Relaxed crystal structures

CsClO4 (P42/nmc), relaxed in r2SCAN:
{"group": "P4_2/nmc", "origin": 1, "cell": {"a": 5.563, "c": 7.789}, "sites": [["Cs", "2b", 0, 0, 0.5], ["Cl", "2a", 0, 0, 0], ["O", "8g", 0, 0.2131, 0.1074]]}

CsClO4 (P21/m), relaxed in r2SCAN:
{"group": "P2_1/m", "cell": {"a": 5.426, "b": 5.739, "c": 7.923, "beta": 109.44}, "sites": [["Cs", "2e", 0.3627, 0.25, 0.2519], ["Cl", "2e", 0.1413, 0.25, 0.7316], ["O", "2e", 0.8837, 0.25, 0.5983], ["O", "2e", 0.3398, 0.25, 0.6461], ["O", "4f", 0.1735, 0.0436, 0.8431]]}

CsClO4 (P-3m1), relaxed in r2SCAN:
{"group": "P-3m1", "cell": {"a": 5.484, "c": 9.087}, "sites": [["Cs", "1a", 0, 0, 0], ["Cs", "1b", 0, 0, 0.5], ["Cl", "2d", "1/3", "2/3", 0.2564], ["O", "2d", "1/3", "2/3", 0.4167], ["O", "6i", 0.4775, 0.955, 0.2042]]}

CsClO4 (Cmcm), relaxed in r2SCAN:
{"group": "Cmcm", "cell": {"a": 5.457, "b": 15.04, "c": 5.684}, "sites": [["Cs", "4c", 0, 0.3764, 0.25], ["Cl", "4c", 0, 0.1177, 0.25], ["O", "8g", 0.2177, 0.0628, 0.25], ["O", "8f", 0, 0.1736, 0.0415]]}
